Relaxed point defects in SrAu2P4 (Fddd)

Each is one defect in a periodic cell, named by the atoms that it adds and removes. Nearby atoms may have rearranged, and its site needn't be the most stable one. Unless it was free, the lattice is the bulk crystal's, which may come from another functional.

One interstitial P atom (Au16P33Sr8, charge +2, atomic moments summing to 0.6 μB), relaxed in r2SCAN:
57
Lattice="6.1818 -9.1842 0 -6.1818 -9.1842 0 3.0909 0 -10.9994" pbc="T T T"
P 0.632 -8.988 -10.195
Au -0.698 -5.762 -10.165
Au 2.455 -10.414 -10.121
P 1.361 -6.918 -10.084
P -1.851 -11.402 -9.959
P 6.213 -9.457 -10.013
P 6.907 -7.378 -9.964
P 3.46 -4.251 -9.979
P 3.363 -13.923 -9.919
P 4.251 -11.905 -9.946
Au 5.266 -5.73 -9.935
Au 2.301 -1.018 -9.855
Sr 0.785 -12.565 -8.266
Sr 3.711 -8.032 -8.251
P 1.973 -17.239 -8.245
Sr -1.356 -7.997 -8.236
Sr 0.79 -3.553 -8.235
Au 2.282 -15.078 -6.625
P 4.318 -13.883 -6.581
P 3.46 -11.845 -6.574
P -2.761 -11.375 -6.578
Au 5.263 -10.37 -6.612
P 6.911 -8.743 -6.536
P 4.32 -4.2 -6.518
Au -0.681 -10.289 -6.351
P 1.382 -9.143 -6.42
P 6.21 -6.667 -6.435
Au 2.502 -5.648 -6.364
P 0.684 -7.063 -6.316
P -4.37 -9.091 -4.67
Au -2.307 -7.992 -4.7
Au 0.696 -3.397 -4.635
P 2.549 -1.964 -4.582
P 2.902 -11.536 -4.461
P -1.167 -4.83 -4.504
P -1.32 -13.581 -4.39
Au 0.791 -12.552 -4.447
P 2.097 -9.479 -4.385
Au 3.907 -7.979 -4.365
P -0.289 -6.842 -4.373
P -0.481 -15.635 -4.318
Sr 2.302 -14.954 -2.818
Sr -0.84 -10.33 -2.797
Sr 2.273 -5.646 -2.774
Sr 5.391 -10.42 -2.678
P -3.375 -9.207 -1.178
P 1.714 -11.702 -1.072
P -4.238 -11.229 -1.052
P 2.613 -9.677 -1.133
Au 0.833 -8.118 -1.071
P -0.991 -6.619 -1.127
P -0.226 -4.546 -1.091
Au 3.821 -12.75 -1.034
Au 0.76 -17.286 -0.878
P -0.545 -14.145 -0.943
Au -2.385 -12.683 -0.918
P 4.876 -7.015 -0.855

Sr in place of one Au atom (Au15P32Sr9, charge +1), relaxed in r2SCAN:
56
Lattice="6.1818 -9.1842 0 -6.1818 -9.1842 0 3.0909 0 -10.9994" pbc="T T T"
Au 2.258 -1.201 -10.052
Au 2.352 -10.339 -9.987
P 6.463 -9.101 -9.975
P 0.42 -9.016 -10.021
P 7.341 -7.082 -10.037
Au -0.686 -5.691 -9.99
Au 5.427 -5.725 -10.025
P 4.319 -2.351 -9.98
P 3.437 -13.728 -9.912
P 4.269 -11.684 -9.876
P 1.279 -6.984 -9.943
P 3.489 -4.399 -9.917
Sr -2.296 -8.058 -8.83
Sr 0.769 -12.645 -8.333
Sr 3.859 -7.993 -8.196
Sr 0.765 -3.408 -8.175
Au -0.772 -10.376 -6.577
P 0.251 -15.991 -6.54
Au 2.33 -14.871 -6.494
P 4.464 -13.856 -6.48
P 3.566 -11.828 -6.504
Au 5.369 -10.321 -6.483
P 1.29 -9.225 -6.517
Au 2.253 -5.694 -6.469
P 4.114 -4.242 -6.534
P 3.259 -2.19 -6.53
P 7.222 -8.872 -6.437
P 0.425 -7.186 -6.373
Sr -2.362 -8.119 -5.313
Au 0.733 -12.65 -4.6
P -1.35 -13.711 -4.482
P 2.802 -11.562 -4.467
P 1.989 -9.522 -4.455
Au 3.837 -8.061 -4.529
P 5.65 -6.564 -4.502
Au 0.829 -3.446 -4.486
P -3.546 -11.086 -4.408
P -1.039 -4.899 -4.383
P -4.758 -9.184 -4.264
P -0.035 -6.891 -4.213
Sr 2.247 -14.685 -2.653
Sr 5.275 -10.508 -2.731
Sr 2.403 -5.687 -2.71
Sr -0.639 -10.509 -2.61
Au 0.825 -17.238 -1.116
P -1.176 -15.998 -1.099
P -4.241 -11.295 -1.064
P -3.337 -9.271 -1.111
P -0.362 -13.948 -0.991
P 1.888 -11.451 -0.951
P 2.695 -9.402 -1.047
Au 0.763 -8.059 -1.004
P -1.154 -6.693 -1.023
P -0.261 -4.678 -1.002
Au 3.904 -12.659 -0.867
Au -2.319 -12.643 -0.934

Sr in place of one Au atom (Au15P32Sr9, charge +2, atomic moments summing to 0.5 μB), relaxed in r2SCAN:
56
Lattice="6.1818 -9.1842 0 -6.1818 -9.1842 0 3.0909 0 -10.9994" pbc="T T T"
Au 2.25 -1.199 -10.051
Au 2.346 -10.341 -9.997
P 6.453 -9.107 -9.973
P 0.423 -9.007 -10.038
P 7.337 -7.093 -10.035
P 1.285 -6.976 -9.961
Au -0.679 -5.686 -10.004
Au 5.431 -5.728 -10.028
P 4.309 -2.344 -9.975
P 3.437 -13.734 -9.905
P 4.261 -11.689 -9.87
P 3.496 -4.399 -9.921
Sr -2.293 -8.05 -8.849
Sr 0.76 -12.63 -8.372
Sr 3.854 -8.01 -8.247
Sr 0.776 -3.414 -8.208
Au -0.768 -10.352 -6.556
Au 2.309 -14.879 -6.526
P 4.44 -13.853 -6.492
P 3.552 -11.826 -6.524
Au 5.391 -10.355 -6.472
P 1.296 -9.2 -6.517
P 6.42 -6.839 -6.542
Au 2.266 -5.674 -6.475
P 4.143 -4.237 -6.542
P 3.281 -2.197 -6.518
P 7.248 -8.885 -6.445
P 0.433 -7.168 -6.383
Sr -2.367 -8.079 -5.245
Au 0.737 -12.638 -4.624
P -0.493 -15.752 -4.495
P -1.339 -13.728 -4.486
P 2.807 -11.539 -4.482
P 1.991 -9.504 -4.463
Au 3.858 -8.058 -4.489
Au 0.787 -3.458 -4.483
P -3.582 -11.116 -4.415
P -1.073 -4.917 -4.393
P -4.794 -9.246 -4.291
P 0.007 -6.858 -4.236
Sr 5.262 -10.515 -2.673
Sr 2.416 -5.673 -2.668
Sr 2.226 -14.619 -2.584
Sr -0.625 -10.551 -2.563
Au 0.835 -17.228 -1.136
P -1.175 -16.002 -1.092
P -4.252 -11.285 -1.06
P -3.331 -9.27 -1.128
P -0.385 -13.946 -0.975
P 2.687 -9.412 -1.044
Au 0.76 -8.067 -1.015
P -1.15 -6.691 -1.041
P -0.25 -4.678 -1.007
Au -2.337 -12.641 -0.91
P 1.899 -11.465 -0.938
Au 3.918 -12.662 -0.842

Sr in place of one P atom (Au16P31Sr9, charge +1), loosely relaxed in r2SCAN:
56
Lattice="6.1818 -9.1842 0 -6.1818 -9.1842 0 3.0909 0 -10.9994" pbc="T T T"
Au 2.115 -10.424 -10.799
P -1.541 -11.441 -10.162
Au 5.502 -5.756 -10.235
Au 2.594 -1.041 -10.118
P 3.408 -13.736 -9.955
P 4.04 -11.616 -10
P 6.623 -9.21 -10
P 7.391 -7.17 -10.042
P 3.688 -4.222 -9.998
Au -0.732 -5.733 -9.828
P 1.498 -6.459 -9.645
Sr 0.074 -8.996 -9.187
Sr 3.965 -8.077 -8.402
Sr 0.916 -3.354 -8.41
Sr 0.774 -12.888 -8.321
Sr -2.791 -7.612 -7.94
Au 2.214 -5.783 -6.551
P 4.167 -4.47 -6.608
P 3.354 -2.414 -6.642
P 3.384 -11.717 -6.541
Au -0.824 -10.4 -6.538
Au 5.313 -10.4 -6.527
P 7.202 -9.021 -6.55
P 0.284 -7.131 -6.479
P 6.313 -6.996 -6.503
P 4.158 -13.769 -6.43
P 1.187 -9.153 -6.449
Au 2.058 -14.834 -6.227
Au 0.752 -12.738 -4.561
Au 0.684 -3.435 -4.596
P 2.626 -2.125 -4.581
P -1.323 -13.86 -4.521
P 2.748 -11.472 -4.454
P -4.424 -9.283 -4.507
Au 3.766 -8.06 -4.463
Au -2.462 -8.02 -4.483
P 1.886 -9.441 -4.407
P -0.439 -6.839 -4.421
P 5.679 -6.725 -4.423
P -1.221 -4.779 -4.402
Sr -0.754 -10.452 -3.098
Sr 2.176 -5.688 -2.894
Sr 5.453 -10.176 -2.684
Sr 2.463 -14.859 -2.561
P -4.033 -11.315 -1.289
Au -2.231 -12.87 -1.175
P -2.833 -9.465 -1.171
P -0.805 -16.248 -0.972
P -0.242 -14.134 -1.049
P 1.801 -11.395 -1.044
P 2.655 -9.372 -1.035
P -0.185 -4.413 -1.05
Au 3.92 -12.461 -0.927
Au 0.787 -7.9 -0.871
P -1.078 -6.423 -0.79
Au -4.87 -8.151 -0.708

Sr in place of one P atom (Au16P31Sr9, charge -1), relaxed in r2SCAN:
56
Lattice="6.1818 -9.1842 0 -6.1818 -9.1842 0 3.0909 0 -10.9994" pbc="T T T"
Au 2.651 -10.54 -10.494
P -1.658 -11.404 -10.123
Au 2.496 -1 -10.065
P 6.545 -9.171 -9.964
Au 5.38 -5.71 -10.016
P 3.595 -4.191 -9.999
P 3.484 -13.918 -9.901
P 7.261 -7.098 -9.948
Au -0.757 -6.027 -9.864
P 4.564 -12.01 -9.777
Sr 0.2 -9.146 -9.677
P 1.53 -6.522 -9.637
Sr 0.935 -12.765 -8.398
Sr 3.869 -8.221 -8.402
Sr 1.012 -3.583 -8.297
Sr -2.736 -7.662 -7.982
Au -0.811 -10.32 -6.683
Au 5.299 -10.449 -6.557
P 1.188 -9.091 -6.579
P 7.175 -9.053 -6.64
P 4.264 -4.447 -6.555
P 3.409 -2.408 -6.637
P 3.356 -11.742 -6.498
P 0.329 -7.062 -6.468
P 6.286 -7.033 -6.517
P 4.13 -13.788 -6.407
Au 2.31 -5.781 -6.437
Au 2.042 -14.885 -6.242
P -4.445 -9.298 -4.603
Au -2.471 -8.024 -4.565
Au 0.749 -3.492 -4.597
P 2.664 -2.123 -4.594
P 1.789 -9.434 -4.489
Au 3.693 -8.06 -4.472
P -1.3 -13.892 -4.445
Au 0.731 -12.71 -4.425
P 2.714 -11.435 -4.423
P -0.423 -6.864 -4.397
P 5.663 -6.784 -4.414
P -1.199 -4.803 -4.39
Sr -0.866 -10.266 -2.767
Sr 5.453 -10.259 -2.786
Sr 2.297 -5.715 -2.685
Sr 2.37 -14.938 -2.574
P -3.403 -9.167 -1.515
P -4.153 -11.219 -1.265
P -0.147 -4.499 -1.086
Au 0.76 -17.247 -0.991
P -1.258 -16.025 -0.995
P -0.365 -14.027 -0.976
Au -2.227 -12.582 -1.002
Au 3.992 -12.537 -1.03
P 2.622 -9.443 -0.994
P 1.872 -11.529 -0.916
Au 0.721 -8.025 -0.854
P -1.089 -6.489 -0.787

Sr in place of one P atom (Au16P31Sr9, charge +2, atomic moments summing to 0.5 μB), loosely relaxed in r2SCAN:
56
Lattice="6.1818 -9.1842 0 -6.1818 -9.1842 0 3.0909 0 -10.9994" pbc="T T T"
Au 2.073 -10.505 -10.746
Au 5.543 -5.847 -10.266
P -1.593 -11.578 -10.104
P 3.66 -4.423 -10.139
Au 2.587 -1.135 -10.092
P 4.042 -11.617 -9.971
P 6.66 -9.24 -9.99
P 7.453 -7.208 -9.997
P 3.487 -13.759 -9.933
Au -0.557 -5.597 -9.843
P 1.681 -6.359 -9.735
Sr 0.137 -8.872 -9.188
Sr 0.79 -12.886 -8.359
Sr 4.042 -8.126 -8.382
Sr 0.678 -3.122 -8.253
Sr -2.802 -7.718 -7.855
P 4.137 -4.402 -6.669
Au -0.845 -10.342 -6.562
Au 2.19 -5.721 -6.639
P 3.317 -2.342 -6.644
P 4.158 -13.702 -6.473
P 3.335 -11.668 -6.521
P 1.184 -9.122 -6.461
P 0.281 -7.092 -6.53
P 6.33 -6.961 -6.474
Au 5.24 -10.319 -6.387
P 7.169 -8.996 -6.448
Au 2.08 -14.803 -6.266
P -1.376 -13.823 -4.572
Au 0.702 -12.719 -4.589
Au 0.662 -3.378 -4.596
P 2.624 -2.099 -4.56
Au 3.77 -8.065 -4.465
Au -2.421 -8.003 -4.473
P -0.422 -6.781 -4.474
P 2.692 -11.46 -4.437
P 1.863 -9.413 -4.409
P -4.397 -9.248 -4.425
P 5.647 -6.675 -4.422
P -1.239 -4.734 -4.443
Sr -0.749 -10.458 -3.066
Sr 2.184 -5.677 -2.954
Sr 5.426 -10.196 -2.659
Sr 2.403 -14.843 -2.64
P -4.08 -11.445 -1.243
P -0.216 -4.478 -1.199
Au -2.225 -12.943 -1.13
P -2.874 -9.603 -1.113
P -0.206 -14.159 -1.016
P 1.813 -11.41 -1.013
P 2.694 -9.402 -1.023
P -0.742 -16.278 -0.923
Au 3.901 -12.524 -0.945
Au 0.832 -7.94 -0.921
P -1.058 -6.505 -0.919
Au -4.833 -8.202 -0.674

Au in place of one Sr atom (Au17P32Sr7, charge +1), relaxed in r2SCAN:
56
Lattice="6.1818 -9.1842 0 -6.1818 -9.1842 0 3.0909 0 -10.9994" pbc="T T T"
Au 5.275 -5.584 -10.093
P 3.372 -13.435 -9.958
P 0.246 -8.763 -10
P 6.534 -8.806 -9.956
P 1.203 -6.787 -10.043
P 7.318 -6.769 -10.011
Au -0.822 -5.534 -10.017
P 3.313 -4.271 -10.021
P 4.152 -11.393 -9.918
Au 2.116 -10.201 -9.866
P 4.255 -2.294 -9.899
Au 2.378 -0.837 -9.85
Sr 0.789 -3.259 -8.297
Sr 3.98 -8.07 -8.177
Au -1.118 -7.862 -8.195
Sr 0.794 -12.872 -8.092
Au 2.535 -15.277 -6.658
P 4.358 -13.776 -6.628
P 6.696 -7.29 -6.624
Au 2.211 -5.848 -6.571
P 4.242 -4.676 -6.608
P 3.463 -2.62 -6.579
P 3.357 -11.803 -6.488
Au -0.769 -10.49 -6.514
P 7.366 -9.377 -6.519
Au 5.302 -10.486 -6.382
P 1.249 -9.276 -6.449
P 0.36 -7.265 -6.411
P -1.192 -14.154 -4.571
P 5.91 -6.969 -4.586
Au 0.759 -3.61 -4.57
Au 0.696 -12.768 -4.537
P -4.292 -9.571 -4.454
Au -2.38 -8.22 -4.508
Au 3.921 -8.227 -4.549
P -1.225 -4.871 -4.535
P 2.783 -2.397 -4.499
P 2.706 -11.558 -4.387
P 1.936 -9.486 -4.382
P -0.426 -6.915 -4.43
Sr 2.328 -14.937 -2.863
Sr -0.73 -10.382 -2.819
Sr 2.39 -5.701 -2.839
Sr 5.409 -10.404 -2.734
Au 0.681 -17.044 -1.05
P -1.244 -15.703 -1.069
P -1.221 -6.567 -1.125
P -0.433 -4.512 -1.115
P -0.372 -13.693 -1.046
Au -2.401 -12.463 -0.976
Au 3.696 -12.512 -0.968
P -4.374 -11.158 -0.974
P 1.795 -11.108 -0.977
P -3.524 -9.142 -1.027
P 2.753 -9.136 -1.024
Au 0.759 -7.853 -1.038

Au in place of one Sr atom (Au17P32Sr7, charge -1), relaxed in r2SCAN:
56
Lattice="6.1818 -9.1842 0 -6.1818 -9.1842 0 3.0909 0 -10.9994" pbc="T T T"
Au 2.444 -10.394 -10.103
P 6.48 -9.16 -10.129
P 7.379 -7.137 -10.115
P 4.407 -11.687 -10.03
P 0.4 -9.243 -9.975
P 1.173 -7.183 -9.954
Au 5.469 -5.784 -9.984
Au 2.303 -1.23 -10.043
P 3.483 -13.695 -9.94
Au -0.796 -5.904 -9.949
P 3.449 -4.582 -9.941
P 4.264 -2.534 -9.933
Sr 0.782 -3.595 -8.308
Au 2.283 -17.231 -8.229
Sr 0.78 -12.48 -8.195
Sr 3.817 -8.054 -8.248
P 4.284 -13.587 -6.603
P -2.724 -11.558 -6.579
P 3.495 -11.527 -6.6
Au -0.838 -10.158 -6.584
P 1.162 -8.933 -6.589
Au 2.295 -14.835 -6.469
Au 5.486 -10.291 -6.505
P 0.412 -6.869 -6.526
P 4.388 -4.384 -6.503
P 0.301 -16.086 -6.355
Au 2.433 -5.689 -6.406
P 7.377 -8.927 -6.333
Au 0.771 -3.39 -4.558
Au 0.863 -12.591 -4.524
P -3.409 -11.35 -4.497
P 2.791 -11.256 -4.538
P 1.882 -9.247 -4.539
Au -2.243 -7.996 -4.485
Au 3.84 -7.951 -4.464
P -0.334 -6.641 -4.472
P -1.23 -4.626 -4.515
P -1.175 -13.765 -4.397
P -0.394 -15.824 -4.303
P -4.198 -9.297 -4.344
Sr -0.783 -10.412 -2.834
Sr 2.273 -5.69 -2.776
Sr 2.334 -14.937 -2.737
Sr 5.41 -10.37 -2.729
P 2.741 -9.412 -1.212
P -1.095 -15.973 -1.115
P 1.927 -11.465 -1.143
Au 0.756 -8.148 -1.097
Au 0.845 -17.31 -0.992
P -0.274 -13.93 -1.031
Au -2.291 -12.716 -0.971
Au 3.923 -12.719 -1.041
P -4.302 -11.488 -1.017
P -3.409 -9.476 -1.047
P -1.221 -6.874 -1.031
P -0.316 -4.86 -1.025

Au in place of one Sr atom (Au17P32Sr7, charge -3), loosely relaxed in r2SCAN:
56
Lattice="6.1818 -9.1842 0 -6.1818 -9.1842 0 3.0909 0 -10.9994" pbc="T T T"
Au 2.435 -10.338 -10.093
Au 5.296 -5.72 -10.082
P 3.523 -13.588 -9.968
P 4.436 -11.578 -9.993
P 0.383 -9.217 -10.008
P 1.156 -7.16 -9.98
P 7.343 -6.841 -9.999
Au -0.788 -5.841 -9.958
P 3.282 -4.491 -9.974
P 4.238 -2.492 -9.958
P 6.618 -8.914 -9.938
Au 2.435 -0.977 -9.901
Sr 0.757 -12.639 -8.231
Sr 3.855 -8.052 -8.221
Sr 0.758 -3.411 -8.21
Au -2.862 -8.488 -7.543
Au 2.344 -15.039 -6.636
P 4.212 -13.613 -6.632
P 3.326 -11.597 -6.578
Au -0.807 -10.248 -6.613
P 1.146 -8.966 -6.607
P 0.352 -6.919 -6.575
P 3.508 -2.488 -6.584
P 7.306 -9.135 -6.458
P 6.526 -7.075 -6.531
P 4.363 -4.513 -6.524
Au 2.369 -5.75 -6.426
Au 5.287 -10.304 -6.329
Au -2.317 -8.053 -4.664
P -1.275 -4.681 -4.552
Au 0.738 -3.452 -4.569
P -0.334 -15.959 -4.459
Au 0.755 -12.61 -4.504
P 2.7 -11.3 -4.501
P 1.872 -9.265 -4.548
Au 3.883 -8.06 -4.539
P -0.385 -6.698 -4.524
P 2.754 -2.233 -4.518
P -1.186 -13.932 -4.441
P -4.272 -9.379 -4.428
Sr -0.794 -10.281 -2.877
Sr 2.322 -15.006 -2.839
Sr 2.328 -5.781 -2.79
Sr 5.435 -10.313 -2.723
P -0.243 -13.827 -1.06
Au 3.862 -12.66 -1.11
P 1.972 -11.262 -1.082
P -3.46 -9.424 -1.068
P -1.234 -6.857 -1.06
P -0.387 -4.816 -1.082
P -1.123 -15.846 -1.047
Au -2.284 -12.639 -1.021
P -4.323 -11.452 -1.047
P 2.848 -9.235 -1.024
Au 0.795 -8.064 -1.009
Au 0.794 -17.232 -0.925

Au in place of one Sr atom (Au17P32Sr7, charge -2, atomic moments summing to 0.5 μB), relaxed in r2SCAN:
56
Lattice="6.1818 -9.1842 0 -6.1818 -9.1842 0 3.0909 0 -10.9994" pbc="T T T"
Au 2.415 -10.326 -10.087
Au 5.332 -5.717 -10.073
P 3.508 -13.575 -9.969
P 4.419 -11.564 -9.989
P 0.365 -9.191 -10.005
P 1.148 -7.136 -9.987
P 7.373 -6.858 -9.983
Au -0.802 -5.826 -9.983
P 3.32 -4.492 -9.991
P 4.253 -2.486 -9.971
P 6.61 -8.921 -9.945
Au 2.409 -1.017 -9.935
Sr 3.851 -8.033 -8.269
Sr 0.776 -3.496 -8.29
Sr 0.78 -12.628 -8.244
Au -3.025 -8.658 -7.547
Au 2.348 -15.031 -6.62
P 4.266 -13.674 -6.627
P 3.395 -11.646 -6.573
Au -0.806 -10.25 -6.618
P 1.181 -9.007 -6.615
P 0.388 -6.957 -6.572
P 3.473 -2.454 -6.594
Au 5.356 -10.365 -6.471
P 6.49 -7.003 -6.51
P 4.357 -4.475 -6.513
P 7.28 -9.051 -6.402
Au 2.383 -5.746 -6.436
P 1.894 -9.298 -4.553
Au -2.329 -8.054 -4.62
Au 0.74 -3.46 -4.569
Au 0.774 -12.614 -4.49
P 2.74 -11.333 -4.502
Au 3.877 -8.04 -4.529
P -0.369 -6.749 -4.523
P -1.247 -4.729 -4.544
P 2.734 -2.207 -4.524
P -0.349 -15.918 -4.432
P -1.203 -13.882 -4.423
P -4.298 -9.357 -4.382
Sr 2.323 -14.987 -2.787
Sr -0.781 -10.276 -2.838
Sr 2.32 -5.755 -2.778
Sr 5.415 -10.32 -2.696
P -0.261 -13.814 -1.057
Au 3.864 -12.651 -1.084
P -4.329 -11.428 -1.06
P 1.966 -11.259 -1.076
P -3.466 -9.4 -1.071
P -1.228 -6.846 -1.063
P -0.383 -4.806 -1.088
P -1.136 -15.836 -1.043
Au -2.295 -12.62 -1.027
P 2.841 -9.23 -1.03
Au 0.799 -8.05 -1.014
Au 0.784 -17.216 -0.94

Au in place of one P atom (Au17P31Sr8, charge +2), loosely relaxed in r2SCAN:
56
Lattice="6.1818 -9.1842 0 -6.1818 -9.1842 0 3.0909 0 -10.9994" pbc="T T T"
Au 2.221 -10.495 -10.682
P 3.519 -4.842 -10.398
Au 5.555 -5.976 -10.318
P 4.237 -11.573 -10.148
P 6.626 -9.185 -10.089
P 3.648 -13.69 -10.042
P 7.535 -7.196 -10.01
Au -0.346 -5.42 -10.019
Au 2.308 -1.41 -10.001
P 1.863 -6.271 -9.846
P 4.157 -2.832 -9.706
Au 0.528 -9.352 -8.795
Sr 3.947 -8.334 -8.495
Sr 0.721 -12.76 -8.334
Sr -2.461 -7.828 -8.172
Sr 0.567 -3.164 -8.028
P 3.262 -11.419 -6.66
Au 2.257 -5.754 -6.666
P 4.094 -13.457 -6.592
P 0.112 -6.722 -6.614
P 4.262 -4.551 -6.578
Au 2.2 -14.844 -6.478
P 0.704 -8.812 -6.513
P 6.519 -7.087 -6.539
Au -1.13 -10.247 -6.392
P 7.37 -9.113 -6.433
P 3.28 -2.568 -6.424
Au 5.285 -10.221 -6.343
Au 3.817 -8.063 -4.679
Au 0.62 -12.624 -4.639
P 2.494 -11.221 -4.626
P 1.767 -9.165 -4.62
P -1.268 -14.013 -4.497
Au -2.344 -7.948 -4.484
P 5.813 -6.84 -4.478
P -0.519 -6.457 -4.53
P -1.446 -4.456 -4.502
P -4.232 -9.332 -4.369
Au 0.565 -3.264 -4.417
P 2.672 -2.24 -4.325
Sr 2.263 -5.747 -3.005
Sr -0.747 -10.373 -2.907
Sr 2.275 -14.836 -2.805
Sr 5.526 -9.953 -2.597
P -0.246 -4.671 -1.461
P 1.963 -11.371 -1.19
P 2.759 -9.327 -1.163
P -0.226 -14.066 -1.075
Au 3.978 -12.569 -1.148
Au 0.795 -8.033 -1.092
P -1.155 -6.691 -1.087
P -0.712 -16.197 -0.968
Au -2.292 -12.901 -0.88
P -4.218 -11.507 -0.689
Au -4.83 -8.083 -0.52
P -3.105 -9.66 -0.099

Au in place of one P atom (Au17P31Sr8, charge -2), relaxed in r2SCAN:
56
Lattice="6.1818 -9.1842 0 -6.1818 -9.1842 0 3.0909 0 -10.9994" pbc="T T T"
Au 0.148 -8.812 -10.473
Au 2.335 -10.292 -10.151
P 4.3 -2.467 -10.099
Au 2.352 -1.121 -10.142
P 6.562 -9 -9.975
Au 5.402 -5.712 -9.967
P 3.515 -13.582 -9.913
P 4.338 -11.553 -9.889
P 7.392 -6.957 -9.938
P 3.4 -4.47 -9.898
Au -0.72 -5.682 -9.813
P 1.258 -6.913 -9.585
Sr 0.854 -12.542 -8.334
Sr -2.349 -7.928 -8.297
Sr 3.868 -8.052 -8.247
Sr 0.836 -3.426 -8.218
P 7.346 -9.023 -6.658
P -2.703 -11.581 -6.635
Au -0.754 -10.278 -6.562
P 4.308 -4.442 -6.575
P 3.461 -11.661 -6.46
Au 5.396 -10.34 -6.502
P 1.241 -9.041 -6.514
P 6.501 -6.991 -6.539
Au 2.29 -14.904 -6.398
P 4.299 -13.692 -6.426
P 0.377 -7.019 -6.41
Au 2.323 -5.708 -6.406
P -3.439 -11.322 -4.596
P -4.347 -9.314 -4.593
Au 0.83 -3.507 -4.567
P -1.235 -13.901 -4.479
Au 0.778 -12.693 -4.489
Au -2.364 -8.054 -4.536
Au 3.827 -8.06 -4.486
P 5.789 -6.763 -4.466
P 2.723 -11.387 -4.412
P 1.851 -9.359 -4.427
P -0.377 -6.819 -4.353
P -1.167 -4.765 -4.354
Sr 5.426 -10.419 -2.847
Sr -0.862 -10.4 -2.688
Sr 2.239 -5.81 -2.666
Sr 2.285 -15.079 -2.599
P -3.741 -9.714 -1.49
P 1.766 -2.564 -1.213
Au 0.662 -17.438 -0.983
P -1.113 -15.896 -0.988
P -0.234 -13.879 -0.996
Au -2.319 -12.795 -0.998
P 1.915 -11.304 -0.972
P 2.726 -9.259 -1.041
P -0.367 -4.782 -0.971
Au 3.876 -12.612 -0.936
Au 0.694 -8.047 -0.856
P -1.291 -6.774 -0.745

Au in place of one P atom (Au17P31Sr8, charge -1, atomic moments summing to 0.4 μB), relaxed in r2SCAN:
56
Lattice="6.1818 -9.1842 0 -6.1818 -9.1842 0 3.0909 0 -10.9994" pbc="T T T"
Au 0.138 -8.79 -10.431
Au 2.316 -10.263 -10.145
P 4.341 -2.475 -10.089
Au 2.384 -1.132 -10.116
P 6.58 -9.029 -9.977
P 7.409 -6.992 -9.954
Au 5.417 -5.737 -9.98
P 3.464 -13.578 -9.925
P 4.278 -11.547 -9.913
P 3.425 -4.471 -9.893
Au -0.738 -5.63 -9.812
P 1.233 -6.873 -9.577
Sr 0.839 -12.576 -8.324
Sr 3.864 -8.047 -8.247
Sr -2.344 -7.922 -8.247
Sr 0.855 -3.409 -8.212
Au -0.756 -10.299 -6.574
P 7.352 -9.037 -6.629
P 4.308 -4.455 -6.569
P 3.471 -2.41 -6.621
P 3.455 -11.66 -6.479
Au 5.391 -10.339 -6.514
P 1.232 -9.052 -6.522
P 6.501 -7.003 -6.539
Au 2.292 -14.912 -6.412
P 4.303 -13.692 -6.439
P 0.369 -7.024 -6.415
Au 2.323 -5.722 -6.408
P -3.44 -11.335 -4.574
P -4.353 -9.324 -4.558
P -1.227 -13.907 -4.478
Au 0.784 -12.696 -4.49
Au -2.378 -8.051 -4.505
Au 3.827 -8.063 -4.494
P 5.79 -6.769 -4.466
Au 0.813 -3.498 -4.539
P 2.732 -11.39 -4.425
P 1.853 -9.363 -4.437
P -0.387 -6.818 -4.358
P -1.179 -4.761 -4.363
Sr 5.391 -10.392 -2.819
Sr -0.813 -10.406 -2.737
Sr 2.233 -5.83 -2.703
Sr 2.31 -15.008 -2.623
P -3.641 -9.723 -1.456
P 1.751 -2.538 -1.224
Au -2.341 -12.81 -1.056
Au 0.735 -17.415 -0.99
P -1.102 -15.931 -1.008
P -0.258 -13.895 -1.01
P 1.892 -11.303 -0.988
P 2.714 -9.263 -1.039
P -0.371 -4.764 -0.962
Au 3.864 -12.604 -0.925
Au 0.686 -8.038 -0.841
P -1.298 -6.751 -0.745

P in place of one Sr atom (Au16P33Sr7, charge +1), relaxed in r2SCAN:
56
Lattice="6.1818 -9.1842 0 -6.1818 -9.1842 0 3.0909 0 -10.9994" pbc="T T T"
Au 2.482 -10.39 -10.109
P 0.418 -9.282 -10.063
P 4.465 -11.665 -9.972
P 1.161 -7.224 -9.981
P 7.35 -6.88 -9.968
Au -0.81 -5.934 -10.01
Au 5.344 -5.696 -10.018
P 4.175 -2.478 -10.026
P 3.516 -13.658 -9.934
P 6.527 -8.913 -9.878
P 3.322 -4.503 -9.948
Au 2.392 -0.96 -9.761
Sr 0.765 -12.43 -8.266
Sr 0.734 -3.719 -8.277
Sr 3.79 -8.051 -8.225
P -3.301 -8.737 -7.833
Au -1.31 -9.701 -6.933
P 0.375 -16.167 -6.561
P 4.314 -13.631 -6.56
P 3.464 -11.603 -6.56
P 1.002 -9.093 -6.594
P 3.344 -2.445 -6.607
Au 2.384 -14.961 -6.496
Au 5.466 -10.38 -6.546
P 0.458 -6.954 -6.488
P 4.416 -4.369 -6.532
P 7.368 -9.025 -6.428
Au 2.473 -5.738 -6.427
P 1.788 -9.351 -4.554
Au 3.753 -8.037 -4.645
Au 0.91 -3.399 -4.572
Au 0.861 -12.689 -4.484
P -3.284 -11.278 -4.504
P 2.76 -11.325 -4.498
Au -2.267 -7.923 -4.524
P 5.745 -6.794 -4.52
P -1.1 -4.615 -4.506
P -1.148 -13.886 -4.437
P -4.197 -9.274 -4.424
P -0.288 -6.66 -4.447
Sr 5.415 -10.367 -2.811
Sr 2.283 -14.987 -2.738
Sr -0.719 -10.3 -2.714
Sr 2.363 -5.766 -2.741
Au 3.879 -12.724 -1.086
P 1.977 -11.333 -1.054
P -3.48 -9.446 -1.108
P 1.832 -2.283 -1.1
P -1.142 -15.893 -1.025
P -0.284 -13.866 -1.014
Au -2.319 -12.669 -0.976
P 2.934 -9.351 -0.968
P -1.137 -6.901 -1.013
P -0.363 -4.852 -1.038
Au 0.774 -17.265 -0.941
Au 0.91 -8.086 -0.927
